Relaxed structures from a DFT study of Cl on S's site in free-standing monolayer PdS2 (pentagonal)

They can include metastable forms and reference structures, such as a clean host or a free molecule. Learned potentials proposed many of the starting structures, and made any amorphous part.

A slab (ClPd24S47, charge +2, net moment 3 μB), relaxed in r2SCAN+rVV10:
72
Lattice="16.2222 11.0517 0 -16.2222 11.0517 0 0 0 17" pbc="T T F"
S -1.232 1.328 7.401
S -2.768 4.046 7.536
S -1.136 6.782 7.611
S 2.646 3.956 7.743
S 4.263 6.737 7.707
S -6.553 6.771 7.675
S 9.694 6.768 7.746
S -8.153 9.521 7.709
S -2.735 9.546 7.669
S 2.682 9.506 7.693
S 8.103 9.511 7.718
S -6.556 12.293 7.721
S -1.129 12.297 7.697
S 4.281 12.271 7.708
S 9.697 12.277 7.717
S -8.145 15.039 7.718
S 2.683 15.031 7.747
S 8.076 15.036 7.691
S -2.712 15.078 7.748
S 13.607 9.526 7.85
S -12.031 12.244 7.804
S 4.274 17.793 7.793
S -13.578 9.478 7.94
S -1.076 17.845 7.857
Pd -0.638 3.389 8.173
Pd 2.102 6.128 8.322
Pd -3.287 6.173 8.261
Pd -5.992 8.918 8.324
Pd -0.586 8.918 8.304
Pd 4.831 8.893 8.338
Pd -3.282 11.689 8.338
Pd 2.127 11.655 8.342
Pd 12.981 11.711 8.293
Pd 10.239 14.442 8.301
Pd 4.792 3.359 8.392
Pd -8.686 6.138 8.353
Pd 7.533 6.14 8.359
Pd -11.393 8.886 8.446
Pd 10.26 8.919 8.375
Pd -8.708 11.672 8.362
Pd 7.545 11.662 8.352
Pd -5.988 14.441 8.36
Pd -0.573 14.433 8.391
Pd 4.838 14.416 8.371
Pd -3.254 17.221 8.426
Pd 2.144 17.16 8.469
Pd -14.104 11.644 8.565
Pd -0.529 19.903 8.659
S -3.809 2.816 8.865
S -5.422 5.542 8.922
S -0.067 5.534 8.905
S -3.835 8.313 8.948
S 1.554 8.28 8.949
S 1.47 2.767 8.993
S 5.375 5.517 8.979
S -9.223 8.289 9.017
S 6.982 8.293 8.997
S 5.389 11.043 8.98
S -5.432 11.064 8.976
S -0.03 11.06 8.981
S 10.828 11.077 8.994
S -9.258 13.82 9.005
S -3.836 13.836 9.002
S 1.578 13.793 9.009
S 6.995 13.814 8.998
S -5.417 16.589 9.004
S 5.405 16.558 9.035
S -10.846 11.049 9.052
S -0.008 16.556 9.12
S -3.824 19.377 9.06
S 1.625 19.261 9.248
Cl 0.085 21.995 9.599

A slab (ClPd24S47, charge +1), relaxed in r2SCAN+rVV10:
72
Lattice="16.2222 11.0517 0 -16.2222 11.0517 0 0 0 17" pbc="T T F"
S -1.147 6.756 7.737
S 4.279 6.751 7.731
S -2.735 9.522 7.748
S 2.687 9.522 7.715
S 8.092 9.514 7.746
S 4.281 12.287 7.749
S -2.736 3.991 7.795
S 2.685 3.984 7.784
S -6.543 6.755 7.784
S 9.688 6.754 7.774
S -8.144 9.518 7.804
S -6.55 12.275 7.786
S -1.137 12.289 7.755
S 9.687 12.292 7.772
S -8.139 15.036 7.775
S -2.73 15.05 7.791
S 2.683 15.047 7.802
S 8.089 15.045 7.792
S 4.287 17.796 7.837
S -1.171 1.269 7.86
S -13.554 9.515 7.912
S 13.492 9.484 7.861
S -11.966 12.256 7.888
S -1.111 17.808 7.864
Pd -3.286 6.149 8.424
Pd 2.128 6.149 8.38
Pd 7.535 6.143 8.407
Pd -5.988 8.908 8.429
Pd -0.579 8.909 8.376
Pd 4.833 8.906 8.376
Pd 10.231 8.905 8.433
Pd -3.284 11.674 8.412
Pd 2.129 11.667 8.387
Pd 7.537 11.665 8.403
Pd -5.989 14.428 8.425
Pd -0.581 14.43 8.435
Pd 4.833 14.428 8.439
Pd 10.236 14.441 8.443
Pd -0.58 3.372 8.457
Pd 4.827 3.375 8.455
Pd -8.685 6.141 8.455
Pd -11.39 8.893 8.504
Pd -8.694 11.673 8.461
Pd 12.948 11.674 8.465
Pd -3.278 17.196 8.474
Pd 2.141 17.183 8.502
Pd -14.059 11.688 8.589
Pd -0.587 19.904 8.563
S 5.383 5.542 9.045
S -0.022 5.555 9.034
S 1.577 8.306 9.013
S 6.977 8.299 9.042
S -0.02 11.055 9.032
S 5.385 11.054 9.037
S -3.846 2.777 9.098
S 1.6 2.828 9.148
S -5.436 5.548 9.091
S -9.232 8.291 9.114
S -3.832 8.305 9.058
S -5.429 11.06 9.076
S 10.778 11.063 9.074
S -9.236 13.833 9.098
S -3.84 13.82 9.077
S 1.571 13.805 9.074
S 6.982 13.809 9.077
S -5.435 16.579 9.074
S -0.009 16.562 9.141
S 5.398 16.57 9.122
S -3.866 19.338 9.145
S -10.822 11.045 9.162
S 1.584 19.316 9.202
Cl 16.181 11.06 9.285

A slab (ClPd24S47, charge +1, net moment 2 μB), relaxed in r2SCAN+rVV10:
72
Lattice="16.2222 11.0517 0 -16.2222 11.0517 0 0 0 17" pbc="T T F"
S -1.235 1.328 7.397
S -2.77 4.046 7.538
S -1.138 6.782 7.616
S 2.649 3.959 7.733
S 4.264 6.738 7.699
S -6.553 6.77 7.677
S 9.692 6.768 7.737
S -8.153 9.52 7.709
S -2.736 9.543 7.671
S 2.683 9.507 7.689
S 8.103 9.512 7.715
S -6.558 12.292 7.717
S -1.13 12.295 7.697
S 4.281 12.271 7.706
S 9.696 12.277 7.716
S -8.145 15.04 7.716
S 2.685 15.032 7.741
S 8.077 15.038 7.697
S -2.712 15.076 7.742
S 13.607 9.524 7.845
S -12.033 12.245 7.8
S 4.275 17.792 7.787
S -13.579 9.478 7.932
S -1.077 17.846 7.853
Pd -0.637 3.387 8.17
Pd 2.104 6.129 8.321
Pd -3.288 6.172 8.269
Pd -5.993 8.918 8.329
Pd -0.586 8.917 8.307
Pd 4.831 8.893 8.338
Pd -3.283 11.688 8.339
Pd 2.128 11.656 8.343
Pd 12.982 11.709 8.292
Pd 10.24 14.443 8.308
Pd 4.792 3.36 8.388
Pd -8.686 6.139 8.358
Pd 7.532 6.14 8.358
Pd -11.395 8.886 8.446
Pd 10.259 8.918 8.373
Pd -8.709 11.672 8.363
Pd 7.545 11.662 8.355
Pd -5.989 14.441 8.359
Pd -0.573 14.432 8.387
Pd 4.838 14.416 8.373
Pd -3.255 17.221 8.419
Pd 2.146 17.16 8.468
Pd -14.104 11.645 8.564
Pd -0.528 19.904 8.656
S -3.809 2.814 8.872
S -5.423 5.543 8.937
S -0.063 5.53 8.906
S 1.473 2.771 8.993
S 5.375 5.519 8.984
S -9.226 8.29 9.023
S -3.837 8.313 8.958
S 1.556 8.282 8.955
S 6.981 8.292 8.999
S 5.389 11.043 8.986
S -5.433 11.065 8.982
S -0.028 11.058 8.983
S 10.829 11.076 8.998
S -9.26 13.82 9.008
S -3.837 13.835 9.002
S 1.578 13.795 9.013
S 6.993 13.812 9.005
S -5.418 16.59 9.006
S 5.405 16.559 9.042
S -10.847 11.05 9.055
S -0.006 16.555 9.115
S -3.826 19.374 9.061
S 1.626 19.262 9.248
Cl 0.087 21.995 9.603

A slab (ClPd24S47, net moment 1 μB), relaxed in r2SCAN+rVV10:
72
Lattice="16.2222 11.0517 0 -16.2222 11.0517 0 0 0 17" pbc="T T F"
S -1.234 1.321 7.383
S -2.768 4.041 7.503
S -6.557 6.768 7.64
S -1.139 6.78 7.583
S -2.736 9.542 7.637
S 2.651 3.96 7.704
S 4.265 6.74 7.669
S 9.691 6.766 7.713
S -8.155 9.523 7.687
S 2.687 9.511 7.658
S 8.108 9.513 7.695
S -6.561 12.292 7.69
S -1.131 12.297 7.682
S 4.281 12.274 7.691
S 9.697 12.274 7.683
S -8.143 15.042 7.697
S 2.685 15.034 7.734
S 8.077 15.04 7.675
S -2.709 15.075 7.732
S 13.612 9.514 7.843
S -12.039 12.244 7.786
S 4.272 17.793 7.782
S -13.584 9.477 7.932
S -1.078 17.848 7.864
Pd -0.636 3.383 8.143
Pd -3.288 6.17 8.232
Pd -8.686 6.14 8.338
Pd 2.105 6.131 8.295
Pd 7.533 6.141 8.338
Pd -5.994 8.918 8.3
Pd -0.587 8.916 8.273
Pd 4.832 8.894 8.317
Pd -8.711 11.674 8.344
Pd -3.285 11.686 8.313
Pd 2.129 11.656 8.328
Pd 7.547 11.662 8.336
Pd 12.984 11.706 8.276
Pd -5.99 14.44 8.343
Pd 10.24 14.443 8.279
Pd 4.791 3.36 8.368
Pd -11.397 8.887 8.438
Pd 10.261 8.919 8.357
Pd -0.572 14.431 8.381
Pd 4.838 14.417 8.363
Pd -3.257 17.219 8.414
Pd 2.146 17.16 8.473
Pd -14.105 11.648 8.563
Pd -0.527 19.903 8.669
S -3.811 2.813 8.844
S -5.422 5.546 8.909
S -0.062 5.528 8.874
S -3.839 8.309 8.925
S 1.554 8.285 8.929
S 1.473 2.78 8.981
S 5.375 5.521 8.965
S -9.226 8.291 9.006
S 6.979 8.292 8.979
S 5.394 11.043 8.972
S -10.845 11.053 9.045
S -5.434 11.063 8.961
S -0.027 11.052 8.959
S 10.831 11.08 8.985
S -9.263 13.822 8.99
S -3.841 13.829 8.988
S 1.578 13.793 9.012
S 6.994 13.811 8.987
S -5.421 16.59 8.998
S 5.41 16.561 9.036
S -0.004 16.548 9.117
S -3.832 19.37 9.063
S 1.628 19.262 9.264
Cl 0.09 21.995 9.617

A slab (ClPd24S47, charge +1), relaxed in HSE06:
72
Lattice="16.2796 11.0471 0 -16.2796 11.0471 0 0 0 17" pbc="T T F"
S 2.71 4.001 7.848
S -6.568 6.75 7.841
S -1.15 6.751 7.839
S 4.285 6.753 7.829
S 9.709 6.751 7.845
S -8.159 9.516 7.848
S -2.73 9.511 7.83
S 2.701 9.517 7.82
S 8.122 9.508 7.83
S -6.577 12.269 7.846
S -1.145 12.276 7.825
S 4.287 12.275 7.825
S 9.711 12.282 7.84
S -8.16 15.033 7.842
S -2.739 15.033 7.831
S 2.699 15.037 7.838
S 8.128 15.035 7.848
S 4.299 17.787 7.847
S -1.187 1.279 7.89
S -2.724 3.982 7.88
S -13.587 9.522 7.889
S 13.515 9.473 7.871
S -12.006 12.26 7.913
S -1.132 17.794 7.858
Pd -0.566 3.385 8.521
Pd 4.85 3.38 8.494
Pd -8.716 6.139 8.478
Pd -3.296 6.143 8.485
Pd 7.56 6.141 8.469
Pd 2.137 6.154 8.465
Pd -11.431 8.892 8.494
Pd -6.008 8.903 8.471
Pd -0.578 8.907 8.459
Pd 4.849 8.906 8.458
Pd 10.264 8.9 8.486
Pd -8.723 11.668 8.491
Pd -3.294 11.665 8.462
Pd 2.135 11.667 8.453
Pd 7.561 11.662 8.462
Pd 12.98 11.659 8.494
Pd -6.01 14.422 8.469
Pd -0.585 14.427 8.46
Pd 4.849 14.425 8.469
Pd 10.273 14.432 8.489
Pd -3.294 17.184 8.487
Pd 2.147 17.183 8.486
Pd -0.606 19.9 8.51
Pd -14.106 11.691 8.571
S -3.865 2.764 9.135
S -5.451 5.543 9.119
S 5.411 5.538 9.097
S -0.014 5.552 9.11
S -9.28 8.291 9.11
S -3.856 8.298 9.098
S 1.576 8.308 9.091
S 6.996 8.297 9.098
S -5.442 11.055 9.104
S -0.016 11.06 9.085
S 5.41 11.058 9.089
S 10.824 11.059 9.108
S -9.275 13.825 9.122
S -3.859 13.815 9.098
S 1.566 13.816 9.091
S 6.996 13.812 9.101
S -5.443 16.572 9.1
S -0.004 16.573 9.113
S 5.418 16.572 9.114
S -3.882 19.323 9.149
S 1.569 19.327 9.135
S 1.616 2.824 9.163
S -10.86 11.038 9.152
Cl 16.226 11.075 9.18

A slab (ClPd24S47, net moment 1 μB), relaxed in HSE06:
72
Lattice="16.2796 11.0471 0 -16.2796 11.0471 0 0 0 17" pbc="T T F"
S -1.264 1.336 7.424
S -2.766 4.035 7.548
S -1.146 6.776 7.625
S 2.672 3.96 7.743
S 4.276 6.738 7.711
S -6.589 6.766 7.672
S -8.177 9.52 7.727
S -2.736 9.539 7.669
S 2.703 9.508 7.699
S 8.14 9.508 7.739
S -6.59 12.288 7.727
S -1.141 12.293 7.718
S 4.289 12.27 7.735
S 9.719 12.265 7.724
S -8.164 15.036 7.74
S 8.109 15.033 7.711
S 9.717 6.763 7.759
S -12.074 12.24 7.822
S 2.702 15.029 7.776
S -2.715 15.067 7.772
S 4.282 17.786 7.832
S 13.651 9.508 7.88
S -1.095 17.838 7.895
S -13.612 9.473 7.97
Pd -0.636 3.391 8.182
Pd -3.299 6.168 8.246
Pd 2.115 6.132 8.319
Pd -6.014 8.915 8.314
Pd -0.588 8.914 8.293
Pd 4.848 8.893 8.343
Pd -3.295 11.681 8.331
Pd 13.012 11.702 8.298
Pd 10.272 14.437 8.294
Pd 4.814 3.362 8.39
Pd -8.716 6.138 8.36
Pd 7.559 6.14 8.366
Pd 10.291 8.915 8.389
Pd -8.737 11.671 8.37
Pd 2.136 11.654 8.351
Pd 7.57 11.658 8.36
Pd -6.01 14.435 8.366
Pd -0.576 14.427 8.402
Pd 4.855 14.413 8.39
Pd -3.273 17.212 8.438
Pd -11.431 8.885 8.468
Pd 2.153 17.156 8.496
Pd -14.144 11.644 8.586
Pd -0.532 19.899 8.677
S -3.84 2.813 8.851
S -5.435 5.545 8.902
S -0.05 5.533 8.889
S -3.859 8.307 8.921
S 1.553 8.286 8.934
S 1.484 2.783 8.99
S 5.401 5.522 8.975
S -9.26 8.29 9.014
S 6.996 8.292 8.989
S 5.417 11.042 8.983
S -5.444 11.06 8.96
S -0.021 11.051 8.962
S 10.865 11.077 9
S -9.298 13.82 9
S -3.861 13.824 8.993
S 1.574 13.792 9.017
S 7.011 13.809 8.993
S -5.436 16.584 9.009
S 5.439 16.555 9.047
S -10.873 11.052 9.053
S 0 16.548 9.116
S -3.855 19.361 9.073
S 1.621 19.261 9.261
Cl 0.099 21.992 9.576

A slab (ClPd24S47, charge -1), relaxed in r2SCAN+rVV10:
72
Lattice="16.2222 11.0517 0 -16.2222 11.0517 0 0 0 17" pbc="T T F"
S -1.309 1.337 7.196
S -2.77 4.017 7.406
S -1.125 6.771 7.486
S -2.738 9.548 7.524
S 4.263 6.734 7.646
S -6.565 6.762 7.581
S -8.171 9.52 7.634
S 2.689 9.507 7.624
S -6.576 12.301 7.616
S -1.123 12.31 7.599
S 8.067 15.033 7.649
S 2.633 3.94 7.702
S 9.687 6.781 7.684
S 8.115 9.52 7.706
S 4.284 12.273 7.688
S 9.696 12.255 7.702
S -8.15 15.05 7.66
S 2.689 15.036 7.727
S -2.696 15.099 7.667
S -12.075 12.24 7.778
S 4.266 17.793 7.808
S 13.678 9.572 7.864
S -1.062 17.889 7.878
S -13.591 9.456 7.989
Pd -0.652 3.383 8.057
Pd -3.281 6.16 8.123
Pd -5.997 8.92 8.212
Pd -0.596 8.914 8.178
Pd -3.281 11.693 8.205
Pd 10.238 14.436 8.235
Pd -8.683 6.137 8.314
Pd 2.095 6.123 8.26
Pd 7.53 6.142 8.316
Pd 4.828 8.889 8.301
Pd -8.718 11.674 8.293
Pd 2.124 11.653 8.292
Pd 7.542 11.663 8.347
Pd 12.962 11.722 8.259
Pd -5.989 14.447 8.275
Pd -0.571 14.437 8.331
Pd 4.777 3.356 8.357
Pd 10.274 8.928 8.352
Pd 4.839 14.414 8.365
Pd -3.245 17.238 8.37
Pd -11.394 8.884 8.452
Pd 2.145 17.151 8.498
Pd -14.127 11.632 8.588
Pd -0.499 19.92 8.744
S -3.802 2.833 8.794
S -5.4 5.538 8.826
S -0.078 5.521 8.806
S -3.837 8.312 8.811
S 1.409 2.754 8.94
S 5.371 5.517 8.942
S 1.529 8.276 8.869
S -0.041 11.049 8.881
S -5.426 11.063 8.858
S -9.265 13.818 8.949
S -3.836 13.832 8.896
S -5.411 16.592 8.94
S -9.211 8.293 8.98
S 6.974 8.288 8.97
S 5.385 11.036 8.974
S -10.847 11.058 9.02
S 10.837 11.079 9.021
S 1.568 13.785 8.98
S 6.997 13.815 8.982
S 5.423 16.555 9.04
S -3.805 19.389 9.024
S -0.015 16.543 9.11
S 1.644 19.239 9.335
Cl 0.165 21.951 9.804

A slab (ClPd24S47, charge -1, net moment 2 μB), relaxed in r2SCAN+rVV10:
72
Lattice="16.2222 11.0517 0 -16.2222 11.0517 0 0 0 17" pbc="T T F"
S -1.198 1.29 7.341
S -2.772 4.027 7.342
S -1.138 6.777 7.387
S -2.743 9.549 7.444
S 4.267 6.733 7.547
S -6.564 6.774 7.485
S 2.688 9.507 7.479
S -1.133 12.31 7.511
S 8.072 15.033 7.533
S 2.639 3.947 7.603
S -8.17 9.522 7.565
S 8.115 9.504 7.593
S -6.556 12.305 7.563
S 4.279 12.277 7.552
S 9.706 12.268 7.575
S -8.149 15.044 7.619
S 2.674 15.029 7.609
S -2.712 15.088 7.637
S 9.701 6.767 7.65
S -12.049 12.239 7.73
S 4.245 17.795 7.713
S 13.627 9.514 7.822
S -1.076 17.846 7.82
S -13.624 9.455 7.874
Pd -0.64 3.392 8.018
Pd -3.287 6.17 8.043
Pd 2.103 6.132 8.149
Pd -5.994 8.921 8.141
Pd -0.595 8.917 8.073
Pd 10.243 14.443 8.137
Pd -8.687 6.135 8.202
Pd 4.826 8.894 8.176
Pd 2.124 11.65 8.164
Pd -8.704 11.67 8.241
Pd -3.282 11.686 8.151
Pd 7.549 11.66 8.214
Pd 12.994 11.706 8.212
Pd -5.983 14.441 8.244
Pd 4.834 14.414 8.234
Pd 4.792 3.353 8.274
Pd 7.534 6.145 8.253
Pd 10.265 8.923 8.285
Pd -0.577 14.426 8.265
Pd -11.41 8.885 8.357
Pd 2.127 17.139 8.408
Pd -3.259 17.219 8.357
Pd -14.128 11.647 8.505
S -3.806 2.832 8.717
S -0.079 5.543 8.713
S -5.414 5.553 8.739
S -3.831 8.311 8.738
S 1.543 8.291 8.742
Pd -0.531 19.887 8.664
S -0.04 11.044 8.779
S 5.388 11.043 8.826
S -5.424 11.06 8.81
S 1.447 2.791 8.88
S 5.37 5.526 8.852
S -9.221 8.289 8.884
S 6.971 8.301 8.871
S -10.836 11.049 8.945
S 10.833 11.09 8.893
S -9.262 13.826 8.909
S -3.835 13.817 8.873
S 1.576 13.774 8.871
S 6.997 13.814 8.85
S -5.422 16.582 8.934
S 5.415 16.55 8.914
S -3.839 19.367 9.015
S -0.023 16.521 9.065
S 1.636 19.239 9.219
Cl 0.045 21.964 9.659

A slab (ClPd24S47, charge -1), relaxed in HSE06:
72
Lattice="16.2796 11.0471 0 -16.2796 11.0471 0 0 0 17" pbc="T T F"
S -1.339 1.351 7.214
S -2.771 4.023 7.426
S -1.13 6.773 7.53
S -6.594 6.762 7.606
S -2.739 9.546 7.572
S -1.134 12.305 7.648
S 2.656 3.939 7.724
S 4.277 6.733 7.676
S 9.716 6.775 7.72
S -8.187 9.518 7.67
S 2.705 9.505 7.66
S 8.147 9.515 7.737
S 9.717 12.244 7.725
S -6.598 12.296 7.66
S 4.291 12.267 7.721
S -8.167 15.042 7.698
S 8.099 15.028 7.669
S -2.703 15.089 7.716
S -12.107 12.237 7.795
S 2.705 15.029 7.757
S 4.278 17.786 7.845
S 13.725 9.563 7.895
S -1.08 17.88 7.905
S -13.617 9.45 8.015
Pd -0.661 3.391 8.064
Pd -3.289 6.16 8.136
Pd -6.016 8.916 8.231
Pd -0.596 8.914 8.205
Pd -3.291 11.689 8.24
Pd 10.271 14.43 8.232
Pd -8.712 6.136 8.324
Pd 2.109 6.123 8.272
Pd 7.559 6.14 8.333
Pd 4.846 8.887 8.317
Pd -8.743 11.672 8.313
Pd 2.133 11.651 8.312
Pd 12.997 11.722 8.258
Pd -6.007 14.442 8.304
Pd 4.801 3.357 8.365
Pd 10.305 8.925 8.369
Pd 7.565 11.659 8.358
Pd -0.574 14.434 8.355
Pd 4.856 14.409 8.376
Pd -3.261 17.232 8.393
Pd -11.427 8.882 8.468
Pd 2.154 17.147 8.509
Pd -14.162 11.626 8.601
S -3.829 2.837 8.77
S -5.412 5.534 8.806
S -0.059 5.526 8.811
S -3.858 8.309 8.818
Pd -0.497 19.915 8.755
S 1.422 2.753 8.926
S 5.399 5.517 8.94
S 1.533 8.275 8.87
S -0.03 11.049 8.893
S -5.437 11.059 8.869
S -3.856 13.829 8.915
S -5.426 16.589 8.95
S -9.246 8.291 8.98
S 6.993 8.287 8.968
S 5.41 11.034 8.973
S -10.877 11.06 9.013
S 10.865 11.075 9.017
S -9.301 13.815 8.951
S 1.569 13.786 8.981
S 7.014 13.814 8.972
S 5.452 16.548 9.036
S -3.825 19.385 9.026
S -0.007 16.546 9.103
S 1.646 19.234 9.324
Cl 0.194 21.934 9.786

A slab (ClPd24S47, charge -2, net moment 1 μB), relaxed in r2SCAN+rVV10:
72
Lattice="16.2222 11.0517 0 -16.2222 11.0517 0 0 0 17" pbc="T T F"
S -1.294 1.312 7.15
S -2.783 4.017 7.327
S -1.131 6.776 7.39
S -2.747 9.555 7.466
S -1.124 12.315 7.548
S 2.627 3.928 7.643
S 4.261 6.733 7.603
S -6.567 6.769 7.558
S -8.177 9.516 7.63
S 2.686 9.503 7.552
S -6.564 12.309 7.607
S 8.063 15.027 7.631
S 9.7 6.786 7.693
S 8.119 9.516 7.694
S 4.28 12.274 7.662
S 9.702 12.257 7.687
S -8.152 15.047 7.663
S 2.68 15.026 7.701
S -2.698 15.103 7.659
S -12.087 12.228 7.785
S 4.249 17.786 7.824
S 13.688 9.568 7.865
S -1.056 17.88 7.884
Pd -0.662 3.385 7.972
S -13.619 9.435 7.98
Pd -3.281 6.162 8.052
Pd -0.605 8.913 8.1
Pd 2.091 6.119 8.188
Pd -5.992 8.923 8.189
Pd 2.119 11.645 8.244
Pd -3.277 11.694 8.172
Pd 12.972 11.722 8.23
Pd 10.244 14.439 8.202
Pd 4.774 3.346 8.324
Pd -8.684 6.133 8.301
Pd 7.535 6.146 8.304
Pd 4.821 8.887 8.255
Pd 10.283 8.935 8.347
Pd -8.712 11.671 8.288
Pd 7.545 11.661 8.33
Pd -0.574 14.432 8.311
Pd 4.834 14.409 8.346
Pd -5.977 14.45 8.271
Pd -11.406 8.878 8.45
Pd -3.242 17.239 8.374
Pd 2.13 17.134 8.507
Pd -14.151 11.624 8.565
S -3.79 2.842 8.739
S -0.094 5.519 8.717
S -5.388 5.542 8.783
S -3.826 8.312 8.762
S 1.522 8.272 8.784
S -0.054 11.038 8.827
S -5.416 11.064 8.838
Pd -0.502 19.91 8.761
S 1.386 2.756 8.865
S 5.366 5.516 8.894
S 6.97 8.293 8.948
S 5.382 11.031 8.933
S -9.266 13.828 8.948
S -3.827 13.829 8.889
S 1.566 13.77 8.946
S -9.21 8.295 8.972
S -10.849 11.053 9
S 10.85 11.089 9.004
S 6.999 13.815 8.962
S 5.422 16.546 9.026
S -5.406 16.594 8.95
S -3.8 19.391 9.025
S -0.035 16.525 9.13
S 1.644 19.227 9.338
Cl 0.122 21.933 9.85

A slab (ClPd24S47, charge -2, net moment 1 μB), relaxed in r2SCAN+rVV10:
72
Lattice="16.2222 11.0517 0 -16.2222 11.0517 0 0 0 17" pbc="T T F"
S -1.143 17.696 6.736
S -2.734 14.978 6.923
S 9.688 6.75 6.994
S 8.129 9.549 7.116
S 13.834 9.616 7.148
S -6.563 12.246 7.126
S -1.138 12.213 7.078
S -8.149 15.043 7.087
S 4.241 6.752 7.217
S -2.725 9.464 7.232
S 2.665 9.527 7.229
S 4.26 12.317 7.194
S 9.716 12.295 7.23
S 2.671 15.114 7.239
S -6.545 6.734 7.342
S -8.161 9.488 7.293
S 8.1 15.062 7.296
S -1.025 1.223 7.357
S -2.656 3.965 7.406
S 2.611 3.978 7.434
S -1.108 6.714 7.37
S -12.048 12.28 7.363
S 4.196 17.889 7.416
Pd -3.264 17.159 7.471
Pd 10.319 8.898 7.635
S -13.62 9.591 7.628
Pd 7.549 6.156 7.721
Pd -5.989 14.425 7.686
Pd -0.591 14.401 7.656
Pd 4.834 8.913 7.803
Pd -3.291 11.642 7.759
Pd -8.702 11.67 7.849
Pd 2.112 11.694 7.832
Pd 7.553 11.676 7.824
Pd 4.805 3.393 7.91
Pd -5.992 8.903 7.918
Pd -0.575 8.897 7.916
Pd 13.014 11.677 7.858
Pd 10.256 14.423 7.942
Pd 4.81 14.459 7.888
Pd 2.013 17.263 7.884
Pd -8.706 6.148 7.976
Pd -3.263 6.121 8.001
Pd 2.125 6.163 7.996
Pd -0.54 3.359 8.146
Pd -11.438 8.943 8.119
S -3.674 19.33 8.149
S -0.19 16.609 8.194
S -3.829 13.828 8.294
S -5.392 16.594 8.258
Pd -0.43 21.278 8.337
S 7.012 8.305 8.377
S 10.872 10.994 8.414
S 5.397 11.064 8.443
Pd -13.999 11.731 8.433
S -9.228 13.843 8.427
S 1.517 13.852 8.445
S 5.422 5.556 8.465
S -5.435 11.08 8.456
S -0.045 11.079 8.459
S 6.964 13.81 8.525
S -3.829 2.724 8.612
S -5.417 5.51 8.626
S -9.245 8.302 8.637
S -3.841 8.296 8.571
S 1.582 8.335 8.578
S -10.825 11.12 8.626
S 5.352 16.59 8.601
S -0.004 5.56 8.73
S 1.316 19.385 8.651
S 1.613 2.857 8.902
Cl -15.449 11.176 10.264

A slab (ClPd24S47, charge +1), relaxed in HSE06:
72
Lattice="16.2796 11.0471 0 -16.2796 11.0471 0 0 0 17" pbc="T T F"
S 2.711 3.996 7.837
S -1.149 6.75 7.796
S -6.57 6.75 7.802
S 4.289 6.752 7.816
S -8.162 9.519 7.826
S -2.731 9.516 7.789
S 2.706 9.517 7.79
S 8.126 9.505 7.842
S -6.578 12.274 7.836
S -1.147 12.281 7.802
S 4.291 12.275 7.803
S 9.715 12.275 7.842
S -2.742 15.037 7.839
S 2.698 15.038 7.821
S 8.129 15.032 7.821
S 4.296 17.788 7.834
S -1.185 1.27 7.907
S -2.724 3.976 7.853
S 9.712 6.751 7.869
S -13.593 9.522 7.9
S 13.515 9.47 7.906
S -12.008 12.26 7.909
S -8.159 15.035 7.851
S -1.134 17.797 7.88
Pd -8.715 6.138 8.447
Pd -3.294 6.142 8.442
Pd 2.137 6.153 8.44
Pd -6.008 8.903 8.436
Pd -0.579 8.906 8.417
Pd 4.85 8.906 8.446
Pd -3.294 11.665 8.44
Pd 2.137 11.666 8.425
Pd 4.849 14.425 8.449
Pd -0.567 3.384 8.51
Pd 4.849 3.379 8.49
Pd 7.56 6.141 8.481
Pd -11.431 8.892 8.485
Pd 10.265 8.9 8.512
Pd -8.723 11.668 8.482
Pd 7.561 11.662 8.458
Pd 12.98 11.66 8.511
Pd -6.009 14.422 8.476
Pd -0.584 14.427 8.453
Pd 10.273 14.432 8.47
Pd -3.294 17.183 8.511
Pd 2.148 17.181 8.482
Pd -0.603 19.899 8.54
Pd -14.106 11.692 8.581
S -3.864 2.774 9.123
S -5.449 5.548 9.081
S 5.406 5.537 9.092
S -0.017 5.558 9.076
S -9.278 8.288 9.086
S -3.854 8.297 9.054
S 1.574 8.308 9.054
S 6.991 8.297 9.104
S -10.86 11.038 9.145
S -5.441 11.05 9.082
S -0.015 11.056 9.052
S 5.407 11.059 9.075
S 10.822 11.063 9.125
S -9.277 13.822 9.123
S -3.858 13.809 9.099
S 1.569 13.812 9.073
S 6.997 13.816 9.082
S -5.443 16.568 9.122
S 0.001 16.567 9.119
S 5.422 16.571 9.093
S 1.616 2.829 9.161
Cl 16.227 11.078 9.211
S -3.884 19.321 9.182
S 1.575 19.321 9.15
